Relaxed crystal structures

CaCN2 (R-3m), relaxed in r2SCAN+rVV10:
{"group": "R-3m", "cell": {"a": 3.66, "c": 14.796}, "sites": [["Ca", "3a", 0, 0, 0], ["C", "3b", 0, 0, 0.5], ["N", "6c", 0, 0, 0.417]]}

MgSnN2 (Pna21), relaxed in r2SCAN+rVV10:
{"group": "Pna2_1", "cell": {"a": 5.901, "b": 6.863, "c": 5.463}, "sites": [["Mg", "4a", 0.083, 0.1246, 0], ["Sn", "4a", 0.0837, 0.6257, 0.0029], ["N", "4a", 0.0791, 0.6223, 0.3825], ["N", "4a", 0.0848, 0.1274, 0.3841]]}

BaSiP2 (C2/c), relaxed in r2SCAN+rVV10:
{"group": "C2/c", "cell": {"a": 6.792, "b": 11.362, "c": 5.683, "beta": 115.06}, "sites": [["Ba", "4e", 0, 0.3662, 0.25], ["Si", "4e", 0, 0.9934, 0.25], ["P", "8f", 0.1872, 0.1148, 0.107]]}
